Relaxed structures: F-43m BN(110) on P63/mmc MoTe2(0001)

7 cells of BN(110) on 6 of MoTe2(0001), with [001] along [11-20]; the film is strained by +3.1% and −1.8% in the plane and +0.5% along its normal. The learned potential PET-MAD placed the film on the substrate, for up to three pairs of terminations. DFT then relaxed up to 6 Å on each side of the interface, with the rest of the substrate held and the rest of the film rigid, and the same atoms of each slab alone.

The strained slab of F-43m BN(110) alone (77 B and 77 N atoms), relaxed in r2SCAN+rVV10:
154
Lattice="3.5458 0 0 0 18.4246 0 0 0 25.92" pbc="T T F"
N 0.131 1.184 6.56
N 0.133 3.816 6.558
N 0.128 6.447 6.563
N 0.128 9.079 6.561
N 0.132 11.713 6.562
N 0.13 14.346 6.559
N 0.133 16.978 6.558
B 0.774 2.499 6.767
B 0.773 5.132 6.772
B 0.771 7.763 6.769
B 0.771 10.395 6.767
B 0.772 13.03 6.77
B 0.773 15.661 6.766
B 0.777 18.294 6.767
B 2.729 1.185 7.791
N 1.863 2.5 7.811
B 2.73 3.814 7.787
N 1.862 5.127 7.816
B 2.725 6.445 7.792
N 1.862 7.762 7.811
B 2.725 9.08 7.791
N 1.86 10.398 7.811
B 2.726 11.714 7.79
N 1.861 13.031 7.814
B 2.728 14.348 7.79
N 1.863 15.664 7.809
B 2.73 16.978 7.786
N 1.865 18.293 7.812
N 0.076 1.182 9.126
B 0.959 2.499 9.133
N 0.074 3.816 9.123
B 0.957 5.132 9.136
N 0.075 6.449 9.125
B 0.959 7.766 9.134
N 0.073 9.08 9.125
B 0.958 10.395 9.135
N 0.074 11.711 9.124
B 0.956 13.028 9.136
N 0.075 14.346 9.126
B 0.96 15.662 9.133
N 0.072 16.976 9.123
B 0.959 18.291 9.134
B 2.737 1.183 10.399
N 1.852 2.499 10.399
B 2.737 3.815 10.399
N 1.852 5.131 10.399
B 2.737 6.447 10.399
N 1.852 7.763 10.399
B 2.737 9.079 10.399
N 1.852 10.395 10.399
B 2.737 11.712 10.399
N 1.852 13.028 10.399
B 2.737 14.344 10.399
N 1.852 15.66 10.399
B 2.737 16.976 10.399
N 1.852 18.292 10.399
N 0.079 1.183 11.681
B 0.964 2.499 11.681
N 0.079 3.815 11.681
B 0.964 5.131 11.681
N 0.079 6.447 11.681
B 0.964 7.763 11.681
N 0.079 9.079 11.681
B 0.964 10.396 11.681
N 0.079 11.711 11.681
B 0.964 13.028 11.681
N 0.079 14.344 11.681
B 0.964 15.66 11.681
N 0.079 16.976 11.681
B 0.964 18.292 11.681
B 2.737 1.183 12.963
N 1.852 2.499 12.963
B 2.737 3.815 12.963
N 1.852 5.131 12.963
B 2.737 6.447 12.963
N 1.852 7.763 12.963
B 2.737 9.079 12.963
N 1.852 10.395 12.963
B 2.737 11.712 12.963
N 1.852 13.028 12.963
B 2.737 14.344 12.963
N 1.852 15.66 12.963
B 2.737 16.976 12.963
N 1.852 18.292 12.963
N 0.079 1.183 14.246
B 0.964 2.499 14.246
N 0.079 3.815 14.246
B 0.964 5.131 14.246
N 0.079 6.447 14.246
B 0.964 7.763 14.246
N 0.079 9.079 14.246
B 0.964 10.396 14.246
N 0.079 11.711 14.246
B 0.964 13.028 14.246
N 0.079 14.344 14.246
B 0.964 15.66 14.246
N 0.079 16.976 14.246
B 0.964 18.292 14.246
B 2.737 1.183 15.528
N 1.852 2.499 15.528
B 2.737 3.815 15.528
N 1.852 5.131 15.528
B 2.737 6.447 15.528
N 1.852 7.763 15.528
B 2.737 9.079 15.528
N 1.852 10.395 15.528
B 2.737 11.712 15.528
N 1.852 13.028 15.528
B 2.737 14.344 15.528
N 1.852 15.66 15.528
B 2.737 16.976 15.528
N 1.852 18.292 15.528
N 0.077 1.184 16.802
B 0.96 2.5 16.785
N 0.077 3.816 16.802
B 0.96 5.132 16.785
N 0.077 6.448 16.802
B 0.96 7.764 16.785
N 0.077 9.08 16.802
B 0.96 10.396 16.785
N 0.077 11.712 16.802
B 0.96 13.028 16.785
N 0.077 14.344 16.802
B 0.96 15.66 16.785
N 0.077 16.976 16.802
B 0.96 18.293 16.785
B 2.734 1.184 18.128
N 1.87 2.5 18.111
B 2.734 3.816 18.128
N 1.87 5.132 18.111
B 2.734 6.448 18.128
N 1.87 7.764 18.111
B 2.734 9.08 18.128
N 1.87 10.396 18.111
B 2.734 11.712 18.128
N 1.87 13.028 18.111
B 2.734 14.345 18.128
N 1.87 15.66 18.111
B 2.734 16.977 18.128
N 1.87 18.293 18.111
B 0.771 2.5 19.146
B 0.771 5.132 19.146
B 0.771 7.764 19.146
B 0.771 10.397 19.146
B 0.771 13.029 19.146
B 0.771 15.661 19.146
B 0.771 18.293 19.146
N 0.137 1.185 19.363
N 0.137 3.817 19.363
N 0.137 6.449 19.363
N 0.137 9.081 19.363
N 0.137 11.713 19.363
N 0.137 14.345 19.363
N 0.137 16.977 19.363
